Relaxed structures: P-3m1 MgI2(0001) on Pm-3m BaSnO3(100)

6 cells of MgI2(0001) on 5 of BaSnO3(100), with [11-20] along [010]; the film is strained by −0.8% and −4.5% in the plane and +1.6% along its normal. The learned potential PET-MAD placed the film on the substrate, for up to three pairs of terminations. DFT then relaxed up to 6 Å on each side of the interface, with the rest of the substrate held and the rest of the film rigid, and the same atoms of each slab alone.

The interface (25 Ba, 36 I, 18 Mg, 75 O and 25 Sn atoms), relaxed in r2SCAN+rVV10:
179
Lattice="4.1233 0 0 0 20.6164 0 0 0 53.76" pbc="T T F"
O 2.064 -0.002 7.295
Sn 2.06 2.06 7.313
O 4.122 2.059 7.295
O 2.064 4.122 7.295
Sn 2.06 6.184 7.313
O 4.122 6.182 7.295
O 2.064 8.245 7.295
Sn 2.06 10.307 7.313
O 4.122 10.306 7.295
O 2.064 12.368 7.295
Sn 2.06 14.43 7.313
O 4.122 14.429 7.295
O 2.064 16.491 7.295
Sn 2.06 18.553 7.313
O 4.122 18.552 7.295
O 2.062 2.061 9.34
Ba 4.122 4.12 9.286
O 2.062 6.184 9.34
Ba 4.122 8.243 9.286
O 2.062 10.307 9.34
Ba 4.122 12.366 9.286
O 2.062 14.43 9.34
Ba 4.122 16.49 9.286
O 2.062 18.554 9.34
Ba 4.122 20.613 9.286
O 2.064 -0.002 11.396
O 0.001 2.061 11.396
Sn 2.062 2.06 11.402
O 2.064 4.122 11.396
O 0.001 6.184 11.396
Sn 2.062 6.183 11.402
O 2.064 8.245 11.396
O 0.001 10.308 11.396
Sn 2.062 10.306 11.402
O 2.064 12.368 11.396
O 0.001 14.431 11.396
Sn 2.062 14.43 11.402
O 2.064 16.491 11.396
O 0.001 18.554 11.396
Sn 2.062 18.553 11.402
Ba 0 0 13.456
O 2.062 2.062 13.456
Ba 0 4.123 13.456
O 2.062 6.185 13.456
Ba 0 8.246 13.456
O 2.062 10.308 13.456
Ba 0 12.37 13.456
O 2.062 14.431 13.456
Ba 0 16.493 13.456
O 2.062 18.555 13.456
O 2.062 0 15.518
O 0 2.062 15.518
Sn 2.062 2.062 15.518
O 2.062 4.123 15.518
O 0 6.185 15.518
Sn 2.062 6.185 15.518
O 2.062 8.246 15.518
O 0 10.308 15.518
Sn 2.062 10.308 15.518
O 2.062 12.37 15.518
O 0 14.431 15.518
Sn 2.062 14.431 15.518
O 2.062 16.493 15.518
O 0 18.555 15.518
Sn 2.062 18.555 15.518
Ba 0 0 17.579
O 2.062 2.062 17.579
Ba 0 4.123 17.579
O 2.062 6.185 17.579
Ba 0 8.246 17.579
O 2.062 10.308 17.579
Ba 0 12.37 17.579
O 2.062 14.431 17.579
Ba 0 16.493 17.579
O 2.062 18.555 17.579
O 2.062 0 19.641
O 0 2.062 19.641
Sn 2.062 2.062 19.641
O 2.062 4.123 19.641
O 0 6.185 19.641
Sn 2.062 6.185 19.641
O 2.062 8.246 19.641
O 0 10.308 19.641
Sn 2.062 10.308 19.641
O 2.062 12.37 19.641
O 0 14.431 19.641
Sn 2.062 14.431 19.641
O 2.062 16.493 19.641
O 0 18.555 19.641
Sn 2.062 18.555 19.641
Ba 4.122 0.001 21.68
O 2.062 2.062 21.7
Ba 0 4.123 21.682
O 2.062 6.184 21.7
Ba 4.122 8.246 21.68
O 2.06 10.312 21.699
Ba 0 12.371 21.682
O 2.063 14.432 21.702
Ba 0 16.493 21.682
O 2.059 18.552 21.7
O 2.058 0 23.743
O 0 2.062 23.748
O 2.064 4.123 23.749
O 0 6.185 23.747
O 2.058 8.247 23.741
O 4.119 10.314 23.746
O 4.119 18.55 23.746
Sn 2.062 2.063 23.779
Sn 2.062 6.184 23.779
Sn 2.058 10.31 23.776
O 2.062 12.371 23.754
O 0.004 14.432 23.753
Sn 2.065 14.432 23.781
O 2.062 16.492 23.754
Sn 2.058 18.553 23.776
Ba 0.012 4.123 25.687
Ba 4.111 8.249 25.669
Ba 0.004 12.372 25.689
Ba 0.004 16.491 25.689
Ba 4.112 20.614 25.671
O 2.063 2.062 25.816
O 2.062 6.186 25.816
O 2.053 10.306 25.812
O 2.071 14.432 25.819
O 2.052 18.557 25.813
I 0.709 14.462 29.124
I 2.767 11.007 29.15
I 2.77 17.921 29.162
I 0.728 0.74 29.263
I 2.75 4.154 29.265
I 0.731 7.563 29.256
Mg 2.786 13.331 30.837
Mg 0.696 9.918 30.895
Mg 0.693 16.761 30.861
Mg 2.792 20.178 30.941
Mg 0.69 3.023 30.985
Mg 2.789 6.46 30.971
I 2.765 8.79 32.622
I 0.72 12.222 32.572
I 2.759 15.627 32.565
I 0.722 19.042 32.624
I 2.763 1.872 32.666
I 0.717 5.331 32.674
I 0.711 0.795 36.193
I 2.773 4.231 36.193
I 0.711 7.668 36.193
I 2.773 11.104 36.193
I 0.711 14.54 36.193
I 2.773 17.976 36.193
Mg 0.712 3.096 37.896
Mg 2.773 6.532 37.896
Mg 0.712 9.968 37.896
Mg 2.773 13.404 37.896
Mg 0.712 16.84 37.896
Mg 2.773 20.276 37.896
I 2.773 1.957 39.596
I 0.712 5.393 39.596
I 2.773 8.829 39.596
I 0.712 12.265 39.596
I 2.773 15.701 39.596
I 0.712 19.137 39.596
I 0.706 0.827 43.126
I 2.768 4.263 43.126
I 0.706 7.699 43.126
I 2.768 11.135 43.126
I 0.706 14.571 43.126
I 2.768 18.008 43.126
Mg 0.705 3.129 44.821
Mg 2.767 6.565 44.821
Mg 0.705 10.001 44.821
Mg 2.767 13.437 44.821
Mg 0.705 16.873 44.821
Mg 2.767 20.309 44.821
I 2.768 1.993 46.512
I 0.707 5.429 46.512
I 2.768 8.866 46.512
I 0.707 12.302 46.512
I 2.768 15.738 46.512
I 0.707 19.174 46.512

The strained slab of P-3m1 MgI2(0001) alone (36 I and 18 Mg atoms), relaxed in r2SCAN+rVV10:
54
Lattice="4.1233 0 0 0 20.6164 0 0 0 30.24" pbc="T T F"
I 0.713 0.726 6.503
I 2.774 4.163 6.503
I 0.712 7.598 6.504
I 2.774 11.034 6.502
I 0.712 14.471 6.502
I 2.774 17.907 6.503
Mg 0.712 3.029 8.199
Mg 2.773 6.465 8.199
Mg 0.712 9.901 8.198
Mg 2.773 13.337 8.199
Mg 0.712 16.773 8.198
Mg 2.774 20.209 8.199
I 2.773 1.894 9.895
I 0.711 5.33 9.895
I 2.773 8.767 9.893
I 0.711 12.202 9.894
I 2.773 15.639 9.893
I 0.712 19.074 9.894
I 0.712 0.791 13.419
I 2.773 4.227 13.419
I 0.712 7.663 13.419
I 2.773 11.099 13.419
I 0.712 14.535 13.419
I 2.773 17.971 13.419
Mg 0.712 3.091 15.121
Mg 2.774 6.527 15.121
Mg 0.712 9.963 15.121
Mg 2.774 13.399 15.121
Mg 0.712 16.835 15.121
Mg 2.774 20.271 15.121
I 2.773 1.952 16.822
I 0.712 5.388 16.822
I 2.773 8.825 16.822
I 0.712 12.261 16.822
I 2.773 15.697 16.822
I 0.712 19.133 16.822
I 0.707 0.823 20.352
I 2.768 4.258 20.352
I 0.707 7.695 20.352
I 2.768 11.131 20.352
I 0.707 14.567 20.352
I 2.768 18.003 20.352
Mg 0.706 3.124 22.047
Mg 2.767 6.56 22.047
Mg 0.706 9.996 22.047
Mg 2.767 13.432 22.047
Mg 0.706 16.868 22.047
Mg 2.767 20.304 22.047
I 2.768 1.989 23.738
I 0.707 5.425 23.738
I 2.768 8.861 23.738
I 0.707 12.297 23.738
I 2.768 15.733 23.738
I 0.707 19.169 23.738

The interface (25 Ba, 36 I, 18 Mg, 75 O and 25 Sn atoms), relaxed in r2SCAN+rVV10:
179
Lattice="4.1233 0 0 0 20.6164 0 0 0 53.76" pbc="T T F"
O 2.059 2.06 7.343
O 2.059 6.183 7.343
O 2.059 10.307 7.343
O 2.059 14.43 7.343
O 2.059 18.553 7.343
Ba 0.001 -0.001 7.467
Ba 0.001 4.122 7.467
Ba 0.001 8.245 7.467
Ba 0.001 12.369 7.467
Ba 0.001 16.492 7.467
O 2.062 -0.002 9.403
O 0 2.06 9.403
Sn 2.061 2.059 9.381
O 2.062 4.122 9.403
O 0 6.183 9.403
Sn 2.061 6.183 9.381
O 2.062 8.245 9.403
O 0 10.307 9.403
Sn 2.061 10.306 9.381
O 2.062 12.368 9.403
O 0 14.43 9.403
Sn 2.061 14.429 9.381
O 2.062 16.491 9.403
O 0 18.553 9.403
Sn 2.061 18.552 9.381
O 2.061 2.062 11.452
Ba 4.121 4.12 11.481
O 2.061 6.185 11.452
Ba 4.121 8.244 11.481
O 2.061 10.309 11.452
Ba 4.121 12.367 11.481
O 2.061 14.432 11.452
Ba 4.121 16.49 11.481
O 2.061 18.555 11.452
Ba 4.121 20.614 11.481
O 2.062 0 13.515
O 0 2.062 13.515
Sn 2.062 2.062 13.515
O 2.062 4.123 13.515
O 0 6.185 13.515
Sn 2.062 6.185 13.515
O 2.062 8.246 13.515
O 0 10.308 13.515
Sn 2.062 10.308 13.515
O 2.062 12.37 13.515
O 0 14.431 13.515
Sn 2.062 14.431 13.515
O 2.062 16.493 13.515
O 0 18.555 13.515
Sn 2.062 18.555 13.515
Ba 0 0 15.577
O 2.062 2.062 15.577
Ba 0 4.123 15.577
O 2.062 6.185 15.577
Ba 0 8.246 15.577
O 2.062 10.308 15.577
Ba 0 12.37 15.577
O 2.062 14.431 15.577
Ba 0 16.493 15.577
O 2.062 18.555 15.577
O 2.062 0 17.639
O 0 2.062 17.639
Sn 2.062 2.062 17.639
O 2.062 4.123 17.639
O 0 6.185 17.639
Sn 2.062 6.185 17.639
O 2.062 8.246 17.639
O 0 10.308 17.639
Sn 2.062 10.308 17.639
O 2.062 12.37 17.639
O 0 14.431 17.639
Sn 2.062 14.431 17.639
O 2.062 16.493 17.639
O 0 18.555 17.639
Sn 2.062 18.555 17.639
Ba 0 0 19.7
O 2.062 2.062 19.7
Ba 0 4.123 19.7
O 2.062 6.185 19.7
Ba 0 8.246 19.7
O 2.062 10.308 19.7
Ba 0 12.37 19.7
O 2.062 14.431 19.7
Ba 0 16.493 19.7
O 2.062 18.555 19.7
O 0 10.309 21.748
Sn 2.062 10.309 21.748
O 2.062 0.001 21.767
O 0 2.063 21.76
Sn 2.062 2.065 21.754
O 2.062 4.126 21.759
O 0.001 6.181 21.768
Sn 2.062 6.184 21.759
O 2.062 8.243 21.76
O 2.062 12.375 21.76
O 0.001 14.436 21.768
Sn 2.062 14.433 21.759
O 2.062 16.491 21.758
O 0 18.555 21.759
Sn 2.062 18.552 21.753
Ba 0.001 0.001 23.849
O 2.062 2.089 23.814
O 2.063 6.178 23.832
O 2.062 10.31 23.794
O 2.063 14.441 23.831
O 2.062 18.529 23.811
Ba 0.001 4.133 23.87
Ba 0.001 8.242 23.857
Ba 0.001 12.377 23.857
Ba 0.001 16.485 23.869
O 2.062 0.001 25.781
Sn 2.062 2.063 25.828
O 2.062 8.259 25.85
O 0 10.309 25.786
Sn 2.062 10.31 25.804
Sn 2.062 18.555 25.825
O 0.001 2.044 25.865
O 2.063 4.12 25.889
O 0.001 6.188 25.876
Sn 2.063 6.191 25.86
O 2.062 12.36 25.853
O 0.001 14.432 25.874
Sn 2.063 14.429 25.86
O 2.063 16.499 25.89
O 0.001 18.575 25.856
I 2.092 0.017 29.183
I 0.029 3.459 29.155
I 2.091 6.869 29.174
I 0.032 10.338 29.181
I 2.091 13.791 29.158
I 0.029 17.203 29.152
Mg 2.091 2.331 30.873
Mg 0.03 5.708 30.881
Mg 2.091 9.206 30.884
Mg 0.031 12.641 30.873
Mg 2.091 16.118 30.862
Mg 0.03 19.502 30.878
I 0.03 1.197 32.583
I 2.092 4.627 32.6
I 0.029 8.053 32.56
I 2.093 11.515 32.574
I 0.029 14.942 32.559
I 2.091 18.382 32.596
I 2.091 0.099 36.146
I 0.029 3.535 36.146
I 2.091 6.971 36.146
I 0.029 10.407 36.146
I 2.091 13.843 36.146
I 0.029 17.28 36.146
Mg 2.091 2.4 37.849
Mg 0.03 5.836 37.849
Mg 2.091 9.272 37.849
Mg 0.03 12.708 37.849
Mg 2.091 16.144 37.849
Mg 0.03 19.58 37.849
I 0.029 1.261 39.55
I 2.091 4.697 39.55
I 0.029 8.133 39.55
I 2.091 11.569 39.55
I 0.029 15.005 39.55
I 2.091 18.441 39.55
I 2.086 0.131 43.079
I 0.024 3.567 43.079
I 2.086 7.003 43.079
I 0.024 10.439 43.079
I 2.086 13.875 43.079
I 0.024 17.311 43.079
Mg 2.085 2.433 44.774
Mg 0.023 5.869 44.774
Mg 2.085 9.305 44.774
Mg 0.023 12.741 44.774
Mg 2.085 16.177 44.774
Mg 0.023 19.613 44.774
I 0.025 1.297 46.466
I 2.086 4.733 46.466
I 0.025 8.169 46.466
I 2.086 11.605 46.466
I 0.025 15.041 46.466
I 2.086 18.477 46.466
